Relaxed structures from a DFT study of an O vacancy holding one H in amorphous In-Ga-Zn oxide (In:Ga:Zn = 1:4:1)

They can include metastable forms and reference structures, such as a clean host or a free molecule. Learned potentials proposed many of the starting structures, and made any amorphous part.

A periodic cell (Ga48HIn12O101Zn12, charge +1), relaxed in r2SCAN:
174
Lattice="12.8856 0 0 0 12.8856 0 0 0 12.8856" pbc="T T T"
In 1.757 3.364 0.146
O 9.752 4.438 0.14
In 11.92 8.274 0.058
O 12.209 3.127 0.297
O 7.414 3.381 0.285
Ga 1.973 7.871 0.265
O 4.609 12.143 0.347
O 3.915 4.07 0.373
Ga 6.344 0.155 0.464
Ga 9.099 2.613 0.602
O 5.886 8.428 0.654
O 8.464 0.795 0.801
Ga 1.821 10.801 0.914
O 5.428 1.665 1.047
O 3.669 6.722 0.967
O 2.906 9.288 1.011
Ga 11.509 11.769 1.014
O 12.396 0.458 1.273
Ga 10.353 6.014 1.339
O 12.794 10.448 1.258
O 8.275 9.053 1.357
O 0.64 7.572 1.489
Ga 7.382 7.302 1.613
Zn 6.472 10.056 1.641
O 1.551 4.638 1.827
Ga 4.427 8.177 1.845
O 6.978 11.835 1.768
In 3.806 0.626 1.924
O 10.904 7.971 1.909
H 10.048 11.647 1.892
O 2.171 2.01 2.02
Zn 3.531 5.114 2.026
O 2.126 12.22 2.013
Ga 11.697 3.287 2.117
O 10.079 2.446 2.182
Ga 8.57 12.599 2.257
O 11.573 5.091 2.393
O 8.761 6.119 2.351
Ga 0.845 0.7 2.542
O 5.929 6.857 2.72
Zn 0.399 6.02 2.787
Zn 9.661 9.232 2.789
O 5.03 9.569 2.847
In 12.645 9.092 2.952
O 0.006 2.438 3.306
Ga 1.649 3.442 3.299
O 3.497 4.057 3.695
O 6.274 3.723 3.77
O 11.06 10.172 3.831
O 8.519 0.289 3.942
O 4.326 1.173 3.916
O 2.979 7.01 3.915
Zn 9.805 1.811 3.993
Ga 9.155 6.586 4.085
O 8.583 8.29 4.052
O 1.431 9.86 4.069
O 0.175 7.47 4.225
O 0.83 0.157 4.341
Ga 4.831 2.857 4.38
O 1.141 4.841 4.484
Ga 6.056 6.699 4.516
In 4.809 10.013 4.785
O 3.544 11.679 4.804
O 9.289 3.446 4.919
Ga 1.972 8.239 4.863
Ga 1.728 11.527 4.918
O 11.092 0.853 4.988
Ga 7.557 3.884 4.963
Ga 2.992 5.455 4.951
O 7.696 5.866 5.138
O 10.582 6.096 5.073
Ga 4.8 0.07 5.432
Ga 12.783 1.568 5.364
O 6.085 11.485 5.418
Ga 7.687 12.391 5.443
O 6.16 8.338 5.453
O 4.814 5.852 5.649
Ga 10.661 10.438 5.62
O 8.814 10.792 5.591
O 6.392 1.091 5.717
Ga 12.044 7.204 5.721
Zn 7.979 9.086 5.717
O 1.526 2.541 5.901
O 11.914 3.338 5.891
Ga 10.463 4.425 6.003
O 3.537 8.873 5.957
O 4.33 3.21 6.208
Ga 0.624 4.267 6.307
O 11.178 8.717 6.374
O 1.18 8.008 6.621
O 7.044 3.777 6.737
O 2.354 5.166 6.735
O 1.355 11.226 6.705
In 10.524 0.468 6.92
O 12.47 5.843 6.862
O 3.794 0.627 7.02
Ga 2.944 2.271 7.024
Ga 5.373 4.573 7.022
O 11.239 11.421 7.049
O 8.464 0.226 7.066
Ga 8.117 6.09 7.077
In 5.109 7.824 7.194
O 8.615 7.868 7.177
O 12.608 0.971 7.298
Zn 7.037 1.924 7.289
O 9.514 5.002 7.526
In 2.33 9.639 7.551
O 6.372 6.18 7.735
Ga 1.887 6.656 7.684
Ga 10.302 8.278 7.928
O 4.056 10.861 8.014
Zn 0.086 11.923 8.026
O 10.315 2.128 8.324
O 0.181 3.881 8.289
O 3.456 7.42 8.338
Ga 12.15 2.342 8.493
O 6.287 9.107 8.528
Ga 3.37 12.492 8.488
Ga 12.149 5.494 8.741
O 5.175 4.217 8.831
Ga 8.11 12.688 8.823
O 2.752 2.367 8.96
O 11.022 6.991 8.999
O 9.533 9.546 9.039
O 6.418 12.113 9.063
O 7.43 1.605 9.232
O 0.912 6.344 9.22
Ga 5.43 10.588 9.192
O 1.697 12.625 9.185
Ga 7.896 8.725 9.389
O 2.152 9.442 9.584
Zn 9.598 5.86 9.759
O 8.034 6.958 9.778
O 12.513 10.883 9.78
In 9.254 2.831 9.924
Ga 4.039 3.315 9.921
In 6.337 5.695 9.894
O 9.42 12.373 9.989
Ga 1.575 1.308 10.13
O 12.604 1.568 10.111
O 11.05 4.522 10.19
Zn 3.422 8.148 10.191
O 4.198 12.857 10.207
Ga 5.947 0.794 10.319
O 8.178 4.502 10.489
In 10.6 10.729 10.461
Ga 1.679 5.644 10.687
Ga 1.035 10.242 10.749
O 3.264 4.713 10.792
O 5.019 7.158 10.828
O 4.694 10.156 10.86
O 5.166 2.378 11.056
O 7.582 9.367 11.153
O 6.986 0.09 11.649
O 2.552 6.988 11.627
Ga 3.858 11.654 11.638
O 0.617 4.691 11.746
Zn 5.804 8.742 11.671
Zn 9.009 0.172 11.811
O 9.901 1.987 11.763
O 1.623 1.605 11.933
Ga 11.613 4.622 12.014
O 5.956 5.033 11.963
O 0.713 8.894 11.978
O 10.333 9.308 12.026
O 2.052 11.306 11.98
In 12.063 1.284 12.12
Ga 4.226 5.855 12.131
O 10.972 12.209 12.187
Ga 7.976 4.961 12.334
Ga 8.68 8.627 12.422
O 11.235 6.366 12.579
Ga 5.555 3.18 12.788
O 8.123 6.814 12.788

A periodic cell (Ga48HIn12O101Zn12, charge +1), relaxed in HSE06:
174
Lattice="12.8856 0 0 0 12.8856 0 0 0 12.8856" pbc="T T T"
In 1.762 3.367 0.141
O 9.746 4.44 0.138
In 11.917 8.261 0.06
O 12.198 3.124 0.281
O 7.411 3.387 0.281
Ga 1.968 7.881 0.264
O 4.596 12.154 0.346
O 3.92 4.072 0.359
Ga 6.327 0.148 0.461
Ga 9.095 2.618 0.602
O 5.894 8.437 0.651
O 8.471 0.803 0.805
Ga 1.826 10.812 0.917
O 5.42 1.663 1.033
O 3.681 6.726 0.96
O 2.903 9.291 1.011
Ga 11.524 11.778 1.017
O 12.41 0.465 1.267
Ga 10.357 6 1.337
O 12.808 10.464 1.275
O 8.277 9.042 1.361
O 0.644 7.582 1.492
Ga 7.387 7.297 1.612
Zn 6.487 10.048 1.668
O 6.989 11.834 1.746
O 1.556 4.635 1.813
Ga 4.432 8.19 1.818
In 3.805 0.643 1.923
O 10.919 7.973 1.903
H 10.06 11.649 1.894
O 2.177 2.015 2.023
Zn 3.533 5.11 2.011
O 2.136 12.235 2.006
Ga 11.699 3.283 2.102
O 10.081 2.454 2.178
O 8.773 6.127 2.349
Ga 8.561 12.612 2.256
O 11.58 5.084 2.38
Ga 0.851 0.707 2.544
O 5.944 6.859 2.722
Zn 0.398 6.026 2.788
Zn 9.674 9.213 2.793
O 5.033 9.553 2.854
In 12.653 9.099 2.953
O 0.011 2.442 3.29
Ga 1.642 3.451 3.285
O 3.488 4.062 3.691
O 6.272 3.696 3.773
O 11.069 10.16 3.839
O 8.527 0.273 3.945
O 4.343 1.173 3.911
O 2.961 7.016 3.942
Zn 9.797 1.813 3.991
Ga 9.146 6.579 4.087
O 8.59 8.282 4.057
O 1.425 9.866 4.082
O 0.165 7.484 4.231
O 0.828 0.164 4.344
Ga 4.812 2.865 4.377
O 1.14 4.835 4.476
Ga 6.049 6.706 4.516
In 4.796 10.017 4.778
O 3.54 11.683 4.811
O 9.27 3.445 4.92
Ga 1.964 8.249 4.878
Ga 1.725 11.534 4.927
O 11.091 0.878 5.003
Ga 7.544 3.888 4.966
Ga 2.983 5.456 4.95
O 7.687 5.865 5.135
O 10.574 6.088 5.069
Ga 4.806 0.067 5.429
Ga 12.781 1.574 5.377
O 6.084 11.475 5.383
Ga 7.687 12.382 5.45
O 6.15 8.336 5.456
O 4.815 5.84 5.635
Ga 10.659 10.431 5.622
O 8.815 10.786 5.596
O 6.403 1.053 5.741
Ga 12.026 7.199 5.712
Zn 7.974 9.082 5.712
O 1.513 2.542 5.923
O 11.908 3.352 5.883
Ga 10.447 4.42 5.993
O 3.547 8.89 5.967
O 4.321 3.209 6.206
Ga 0.616 4.272 6.303
O 11.171 8.709 6.378
O 1.198 8.027 6.633
O 7.027 3.768 6.732
O 2.343 5.176 6.725
O 1.362 11.226 6.712
In 10.526 0.467 6.918
O 12.488 5.861 6.86
O 3.792 0.629 7.02
Ga 2.941 2.269 7.025
Ga 5.366 4.576 7.015
O 11.243 11.429 7.031
O 8.479 0.205 7.081
Ga 8.105 6.1 7.073
In 5.113 7.835 7.198
O 8.614 7.869 7.176
O 12.59 0.977 7.309
Zn 7.049 1.919 7.292
O 9.497 5.005 7.507
In 2.339 9.649 7.554
O 6.363 6.184 7.724
Ga 1.886 6.662 7.68
Ga 10.298 8.27 7.929
O 4.051 10.869 8.036
Zn 0.087 11.923 8.026
O 0.156 3.882 8.277
O 3.462 7.417 8.326
O 10.307 2.112 8.351
Ga 12.137 2.343 8.507
O 6.288 9.111 8.536
Ga 3.372 12.504 8.493
Ga 12.157 5.498 8.736
O 5.169 4.236 8.826
Ga 8.115 12.684 8.835
O 2.759 2.376 8.962
O 11.019 6.977 8.985
O 9.541 9.523 9.055
O 6.425 12.113 9.074
O 7.438 1.596 9.239
O 0.923 6.328 9.219
Ga 5.433 10.594 9.198
O 1.702 12.647 9.185
Ga 7.897 8.713 9.391
O 2.144 9.435 9.579
Zn 9.596 5.841 9.735
O 8.025 6.941 9.752
O 12.51 10.88 9.796
In 9.245 2.82 9.937
Ga 4.043 3.328 9.918
In 6.333 5.696 9.888
O 9.402 12.333 10.012
Ga 1.578 1.323 10.132
O 12.611 1.586 10.127
O 11.059 4.524 10.191
Zn 3.414 8.132 10.179
O 4.205 12.856 10.21
Ga 5.951 0.792 10.322
O 8.184 4.494 10.485
In 10.604 10.716 10.47
Ga 1.68 5.646 10.696
O 3.267 4.722 10.789
O 5.017 7.152 10.828
Ga 1.034 10.23 10.751
O 4.702 10.163 10.863
O 5.171 2.383 11.042
O 7.589 9.339 11.153
O 2.547 6.991 11.632
Ga 3.86 11.653 11.637
O 6.981 0.098 11.658
Zn 5.804 8.739 11.666
Zn 9.01 0.167 11.823
O 9.893 1.985 11.763
O 0.625 4.692 11.755
O 1.639 1.627 11.928
O 5.958 5.031 11.945
Ga 11.619 4.623 12.007
O 0.701 8.893 11.986
O 10.335 9.3 12.031
O 2.059 11.29 11.979
In 12.054 1.285 12.12
Ga 4.231 5.854 12.125
O 10.987 12.214 12.192
Ga 7.976 4.959 12.326
Ga 8.684 8.622 12.431
O 11.24 6.359 12.586
Ga 5.557 3.178 12.775
O 8.121 6.809 12.789

A periodic cell (Ga48HIn12O101Zn12, net moment 1 μB), relaxed in r2SCAN:
174
Lattice="12.8856 0 0 0 12.8856 0 0 0 12.8856" pbc="T T T"
In 1.744 3.342 0.148
In 11.902 8.274 0.064
O 9.753 4.395 0.152
O 12.208 3.099 0.293
O 7.427 3.309 0.257
Ga 1.957 7.843 0.259
O 4.564 12.211 0.26
O 3.9 4.05 0.352
Ga 6.352 0.177 0.464
Ga 9.072 2.49 0.616
O 5.854 8.423 0.648
O 8.463 0.628 0.866
Ga 1.87 10.778 0.907
Ga 11.553 11.685 0.947
O 5.433 1.687 1.046
O 3.674 6.671 0.99
O 2.929 9.244 0.984
O 12.445 0.396 1.206
O 0.013 10.386 1.21
Ga 10.341 5.976 1.327
O 8.243 9.052 1.307
O 0.632 7.529 1.479
Ga 7.385 7.313 1.59
Zn 6.426 10.06 1.617
O 1.558 4.606 1.832
H 10.212 11.378 1.768
In 3.816 0.628 1.891
Ga 4.418 8.14 1.86
O 10.887 8.052 1.915
O 6.692 11.882 1.867
O 2.151 1.986 1.976
Zn 3.558 5.05 2.048
O 2.163 12.188 2.02
Ga 11.692 3.265 2.115
O 10.079 2.415 2.17
O 8.766 6.127 2.339
Ga 8.456 12.308 2.34
O 11.57 5.073 2.385
Ga 0.852 0.659 2.505
O 5.946 6.857 2.708
Zn 9.635 9.423 2.746
Zn 0.415 5.988 2.789
In 12.642 9.083 2.935
O 5.014 9.529 2.877
O 0.008 2.408 3.299
Ga 1.68 3.401 3.302
O 3.514 4.002 3.717
O 6.22 3.818 3.778
O 4.222 1.179 3.882
Zn 9.716 1.747 3.945
O 2.996 6.974 3.922
O 11.12 10.163 3.905
O 8.369 0.312 3.962
O 8.634 8.35 4.011
O 1.456 9.835 4.047
Ga 9.189 6.648 4.051
O 0.19 7.461 4.217
O 0.806 0.127 4.313
Ga 4.945 2.754 4.505
O 1.135 4.818 4.464
Ga 6.055 6.701 4.501
Ga 1.997 8.22 4.846
In 4.857 10.049 4.805
O 3.543 11.661 4.841
O 9.273 3.434 4.873
Ga 7.561 3.938 4.908
Ga 1.72 11.506 4.891
O 11.041 0.844 4.963
Ga 3.014 5.399 4.951
O 10.594 6.104 5.043
O 7.721 5.911 5.107
Ga 12.747 1.562 5.312
Ga 4.744 0.12 5.404
O 6.179 8.355 5.442
Ga 7.802 12.217 5.41
O 6.088 11.609 5.466
O 6.085 1.451 5.646
O 4.822 5.901 5.672
Ga 12.061 7.198 5.71
Zn 8.027 8.984 5.729
Ga 10.725 10.398 5.671
O 8.856 10.702 5.686
O 1.491 2.529 5.885
O 11.894 3.331 5.857
Ga 10.449 4.42 5.948
O 3.56 8.883 5.952
O 4.231 3.332 6.243
Ga 0.604 4.262 6.275
O 11.207 8.69 6.426
O 1.197 8.006 6.609
O 7.068 3.866 6.711
O 2.319 5.167 6.722
O 1.309 11.201 6.673
In 10.476 0.48 6.894
O 12.47 5.841 6.858
O 8.358 0.275 6.983
O 3.732 0.652 7
Ga 2.906 2.307 7.023
Ga 5.367 4.601 7.039
Ga 8.104 6.008 7.069
O 11.194 11.44 7.095
Zn 6.987 1.973 7.23
In 5.099 7.809 7.169
O 8.632 7.79 7.179
O 12.567 0.965 7.26
O 9.548 4.975 7.5
In 2.324 9.644 7.53
Ga 1.878 6.649 7.681
O 6.375 6.192 7.762
Ga 10.295 8.219 7.949
O 4.043 10.875 7.988
Zn 0.073 11.93 8.012
O 10.277 2.095 8.326
O 0.149 3.859 8.265
O 3.465 7.374 8.335
Ga 12.118 2.322 8.468
O 6.285 9.107 8.499
Ga 3.35 12.505 8.459
Ga 12.138 5.465 8.731
O 5.215 4.196 8.846
Ga 8.082 12.716 8.779
O 2.728 2.392 8.957
O 11.023 6.953 9.033
O 9.521 9.517 9.018
O 6.405 12.114 9.045
O 7.402 1.618 9.182
O 0.905 6.315 9.216
Ga 5.42 10.585 9.162
O 1.675 12.638 9.153
Ga 7.88 8.713 9.385
O 2.17 9.415 9.562
O 12.525 10.816 9.729
Zn 9.601 5.846 9.813
O 8.043 6.954 9.805
In 9.24 2.796 9.947
Ga 4.039 3.314 9.91
In 6.346 5.691 9.918
O 9.386 12.361 9.944
Ga 1.557 1.322 10.102
O 12.585 1.567 10.088
O 11.036 4.48 10.203
Zn 3.43 8.114 10.177
O 4.18 12.869 10.162
Ga 5.937 0.789 10.305
In 10.605 10.726 10.41
O 8.18 4.483 10.496
Ga 1.678 5.634 10.69
Ga 1.024 10.176 10.734
O 3.272 4.716 10.773
O 5.029 7.144 10.843
O 4.689 10.163 10.828
O 5.155 2.367 11.044
O 7.56 9.364 11.138
O 6.992 0.118 11.64
O 2.57 6.966 11.632
Ga 3.826 11.662 11.585
O 0.612 4.683 11.748
Zn 5.78 8.757 11.673
Zn 9.023 0.094 11.834
O 9.874 1.928 11.781
O 1.613 1.599 11.903
O 0.694 8.798 11.919
Ga 11.606 4.597 12.025
O 5.965 5.011 11.99
O 10.327 9.269 11.956
O 2.041 11.254 11.951
In 12.081 1.249 12.108
O 11.038 12.182 12.089
Ga 4.224 5.835 12.151
Ga 7.994 4.915 12.356
Ga 8.676 8.611 12.389
O 11.222 6.351 12.585
Ga 5.547 3.167 12.774
O 8.118 6.788 12.772

A periodic cell (Ga48HIn12O101Zn12, net moment 1 μB), relaxed in HSE06:
174
Lattice="12.8856 0 0 0 12.8856 0 0 0 12.8856" pbc="T T T"
O 9.687 4.333 0.129
In 11.868 8.239 0.132
In 1.763 3.333 0.151
O 7.396 3.269 0.228
Ga 1.918 7.851 0.249
O 12.188 3.101 0.259
O 3.901 4.028 0.335
O 4.541 12.192 0.253
Ga 6.317 0.135 0.454
Ga 9.04 2.446 0.609
O 5.846 8.423 0.639
O 8.463 0.592 0.869
Ga 1.896 10.785 0.916
O 5.415 1.655 1.024
O 3.706 6.647 0.98
O 2.917 9.224 0.987
Ga 11.595 11.698 0.952
O 12.463 0.424 1.201
O 0.062 10.433 1.241
Ga 10.258 5.741 1.294
O 8.236 9.026 1.294
O 0.624 7.511 1.477
Ga 7.391 7.307 1.575
Zn 6.443 10.03 1.645
O 1.554 4.593 1.819
Ga 4.409 8.142 1.83
H 10.262 11.394 1.778
In 3.816 0.636 1.899
O 6.683 11.865 1.859
O 2.159 1.988 1.981
Zn 3.561 5.03 2.031
O 10.948 8.296 1.981
O 2.186 12.202 2.019
Ga 11.704 3.21 2.096
O 10.072 2.398 2.151
O 8.802 6.164 2.345
Ga 8.434 12.296 2.348
O 11.549 5.014 2.389
Ga 0.867 0.659 2.513
O 5.977 6.855 2.704
Zn 0.386 5.996 2.779
Zn 9.637 9.542 2.778
O 5.012 9.499 2.886
In 12.63 9.163 2.982
O 0.019 2.401 3.292
Ga 1.678 3.412 3.295
O 3.51 4.003 3.716
O 6.231 3.789 3.771
O 4.24 1.175 3.879
Zn 9.706 1.753 3.943
O 2.996 6.988 3.938
O 8.377 0.293 3.969
Ga 9.219 6.71 4.044
O 8.659 8.401 4.016
O 11.151 10.271 3.984
O 1.466 9.855 4.067
O 0.189 7.496 4.219
O 0.808 0.137 4.323
O 1.134 4.826 4.448
Ga 4.955 2.746 4.512
Ga 6.062 6.725 4.494
O 9.272 3.458 4.848
Ga 1.992 8.229 4.846
In 4.841 10.056 4.795
Ga 7.566 3.972 4.892
Ga 3.015 5.407 4.936
Ga 1.715 11.519 4.917
O 3.538 11.666 4.858
O 11.034 0.881 4.988
O 10.607 6.136 5.039
O 7.736 5.937 5.086
Ga 12.746 1.577 5.325
Ga 4.743 0.12 5.409
O 6.174 8.367 5.439
O 6.085 11.606 5.446
Ga 7.799 12.217 5.426
O 4.835 5.899 5.649
O 6.078 1.44 5.66
Ga 12.074 7.225 5.715
Zn 8.022 9 5.733
Ga 10.725 10.429 5.731
O 8.851 10.718 5.744
O 11.894 3.361 5.843
O 1.484 2.542 5.896
Ga 10.448 4.444 5.916
O 3.568 8.901 5.963
O 4.235 3.331 6.24
Ga 0.603 4.279 6.261
O 11.215 8.705 6.452
O 1.215 8.021 6.612
O 7.066 3.869 6.687
O 2.32 5.181 6.701
O 1.305 11.204 6.695
In 10.476 0.506 6.906
O 12.495 5.868 6.854
O 8.362 0.281 6.997
O 3.721 0.657 7.003
Ga 2.905 2.314 7.02
Ga 5.372 4.608 7.017
Ga 8.101 6.029 7.046
Zn 7.008 1.979 7.222
In 5.1 7.816 7.158
O 8.635 7.8 7.177
O 11.176 11.477 7.152
O 12.553 0.994 7.272
O 9.539 4.992 7.464
In 2.323 9.65 7.533
O 6.372 6.199 7.736
Ga 1.887 6.655 7.671
Ga 10.294 8.212 7.955
O 4.027 10.879 8.007
Zn 0.069 11.944 8.035
O 0.135 3.871 8.25
O 3.476 7.375 8.322
O 10.27 2.092 8.361
Ga 12.107 2.342 8.484
O 6.284 9.102 8.497
Ga 3.341 12.512 8.462
Ga 12.159 5.48 8.723
O 5.22 4.211 8.827
Ga 8.085 12.698 8.786
O 2.734 2.411 8.956
O 11.02 6.938 9.02
O 9.524 9.492 9.035
O 6.407 12.104 9.044
O 7.404 1.596 9.191
O 0.929 6.307 9.213
Ga 5.419 10.581 9.154
O 1.673 12.672 9.154
Ga 7.88 8.691 9.378
O 2.143 9.397 9.557
Zn 9.595 5.801 9.757
O 8.038 6.925 9.773
O 12.52 10.816 9.761
Ga 4.049 3.332 9.897
In 6.337 5.696 9.893
In 9.201 2.748 9.97
O 9.363 12.307 9.966
Ga 1.56 1.349 10.101
O 12.591 1.6 10.102
O 11.068 4.496 10.208
Zn 3.435 8.114 10.163
O 4.183 12.85 10.16
Ga 5.933 0.769 10.304
In 10.607 10.694 10.425
O 8.181 4.458 10.471
Ga 1.703 5.649 10.691
O 3.295 4.737 10.762
O 5.034 7.132 10.835
Ga 1.006 10.137 10.75
O 4.687 10.148 10.813
O 5.149 2.356 11.017
O 7.565 9.323 11.132
O 6.976 0.102 11.643
O 2.574 6.985 11.635
Ga 3.822 11.64 11.574
Zn 5.782 8.749 11.665
Zn 9.017 0.054 11.846
O 9.852 1.894 11.778
O 0.654 4.692 11.757
O 1.622 1.617 11.898
O 0.637 8.779 11.942
O 10.328 9.219 11.945
O 2.049 11.213 11.949
Ga 11.666 4.603 11.994
O 5.959 4.988 11.953
In 12.07 1.242 12.1
Ga 4.237 5.842 12.144
O 11.057 12.174 12.098
Ga 7.941 4.88 12.32
Ga 8.676 8.582 12.389
O 11.208 6.299 12.671
Ga 5.526 3.133 12.751
O 8.104 6.749 12.769

A periodic cell (Ga48HIn12O101Zn12, charge -1), relaxed in r2SCAN:
174
Lattice="12.8856 0 0 0 12.8856 0 0 0 12.8856" pbc="T T T"
In 1.813 3.425 0.105
O 9.809 4.406 0.123
In 11.88 8.376 0.106
O 12.273 3.073 0.239
O 7.437 3.413 0.341
Ga 1.936 7.929 0.264
O 4.625 12.247 0.285
O 3.972 4.162 0.404
Ga 6.47 0.239 0.513
Ga 9.06 2.547 0.647
O 5.844 8.447 0.623
O 8.452 0.753 0.861
Ga 1.694 10.845 0.872
O 3.643 6.782 0.986
O 2.869 9.363 0.986
O 5.469 1.719 1.064
O 12.414 0.4 1.161
Ga 11.203 11.81 1.203
Ga 10.385 6.043 1.338
O 8.257 8.944 1.29
O 12.72 10.482 1.273
O 0.625 7.598 1.493
Ga 7.403 7.253 1.601
Zn 6.544 10.035 1.629
O 6.997 11.812 1.678
In 3.803 0.658 1.819
O 1.581 4.662 1.818
Ga 4.38 8.296 1.776
O 2.139 2.02 1.863
O 10.869 8.055 1.953
O 2.12 12.235 1.976
Ga 11.745 3.29 2.066
Zn 3.573 5.175 2.077
O 10.13 2.46 2.171
Ga 8.792 12.192 2.236
O 8.798 6.07 2.347
O 11.621 5.093 2.354
Ga 0.824 0.691 2.471
O 5.97 6.833 2.707
Zn 0.445 6.03 2.79
Zn 9.595 9.41 2.836
O 5.073 9.571 2.862
In 12.639 9.123 2.963
H 8.599 10.73 3.132
O 0.042 2.421 3.262
Ga 1.695 3.431 3.255
O 3.52 4.017 3.683
O 4.209 1.19 3.825
O 6.232 3.855 3.774
O 8.524 0.232 3.872
Zn 9.78 1.718 3.925
O 2.969 6.941 3.932
O 11.164 10.164 3.982
Ga 9.212 6.547 4.073
O 8.694 8.245 4.091
O 1.482 9.842 4.052
O 0.18 7.464 4.224
O 0.841 0.147 4.3
Ga 4.936 2.773 4.438
O 1.153 4.798 4.48
Ga 6.077 6.654 4.497
Ga 2.005 8.219 4.845
In 4.907 10.042 4.805
O 3.585 11.657 4.815
O 9.255 3.35 4.935
Ga 7.544 3.878 4.946
Ga 1.756 11.519 4.881
O 11.099 0.852 5.008
Ga 3.023 5.378 4.974
O 7.733 5.849 5.138
O 10.619 6.019 5.079
Ga 4.793 0.127 5.331
Ga 7.911 12.153 5.303
Ga 12.798 1.552 5.353
O 6.197 8.323 5.44
O 6.157 11.631 5.372
O 6.107 1.486 5.552
O 4.827 5.892 5.687
Ga 12.064 7.158 5.719
Ga 10.752 10.366 5.732
Zn 8.051 8.929 5.758
O 8.881 10.647 5.82
O 1.51 2.512 5.898
O 11.922 3.318 5.869
O 3.581 8.886 5.925
Ga 10.442 4.346 5.987
O 4.23 3.341 6.177
Ga 0.626 4.243 6.299
O 11.207 8.641 6.457
O 1.204 8.025 6.602
O 2.334 5.168 6.748
O 1.359 11.226 6.676
O 7.044 3.842 6.753
O 8.388 0.277 6.912
In 10.521 0.479 6.935
O 12.526 5.84 6.895
O 3.805 0.637 6.961
Ga 2.959 2.291 6.996
Ga 5.324 4.555 7.1
Ga 8.079 5.94 7.096
O 11.24 11.437 7.124
Zn 6.987 1.92 7.17
O 8.616 7.725 7.228
In 5.091 7.774 7.155
O 12.614 0.959 7.352
O 9.532 4.906 7.536
In 2.356 9.641 7.525
Ga 1.85 6.656 7.681
O 6.345 6.152 7.786
Ga 10.286 8.183 7.971
O 4.071 10.868 7.982
Zn 0.117 11.925 8.034
O 0.161 3.837 8.303
O 3.422 7.458 8.32
O 10.369 2.047 8.413
Ga 3.408 12.515 8.439
O 6.275 9.078 8.496
Ga 12.201 2.278 8.612
Ga 8.091 12.679 8.704
Ga 12.153 5.442 8.77
O 2.764 2.404 8.857
O 5.09 4.16 8.896
O 11.014 6.92 9.044
O 9.513 9.49 9.023
O 6.426 12.095 9.02
O 7.415 1.594 9.121
O 0.902 6.333 9.231
Ga 5.441 10.575 9.164
O 1.741 12.641 9.178
Ga 7.871 8.662 9.372
O 2.13 9.476 9.565
Zn 9.583 5.817 9.801
O 8.008 6.909 9.831
O 12.497 10.929 9.78
In 9.182 2.781 9.895
In 6.276 5.641 9.924
O 9.402 12.382 9.876
Ga 1.703 1.347 10.096
Ga 3.91 3.247 10.103
O 4.235 0.015 10.152
O 11.063 4.49 10.212
Zn 3.417 8.185 10.178
Ga 5.975 0.834 10.306
O 12.747 1.604 10.293
In 10.563 10.734 10.429
O 8.167 4.455 10.486
Ga 1.698 5.713 10.719
Ga 1.028 10.296 10.737
O 3.314 4.847 10.794
O 5.011 7.188 10.831
O 4.673 10.194 10.828
O 5.311 2.445 11.054
O 7.562 9.352 11.116
O 2.51 2.16 11.495
O 6.995 0.109 11.631
O 2.537 7.089 11.629
Ga 3.868 11.716 11.615
O 9.805 1.957 11.743
Zn 5.782 8.786 11.657
Zn 8.96 0.088 11.818
O 0.624 4.775 11.784
O 10.301 9.24 11.921
O 2.037 11.397 11.947
Ga 11.619 4.642 12.03
O 5.992 5.074 11.995
O 0.684 8.982 11.999
In 11.807 1.213 12.143
Ga 4.253 5.91 12.171
O 10.841 12.164 12.171
Ga 8.021 4.934 12.334
Ga 8.661 8.574 12.373
O 11.252 6.413 12.595
Ga 5.577 3.22 12.809
O 8.137 6.761 12.775
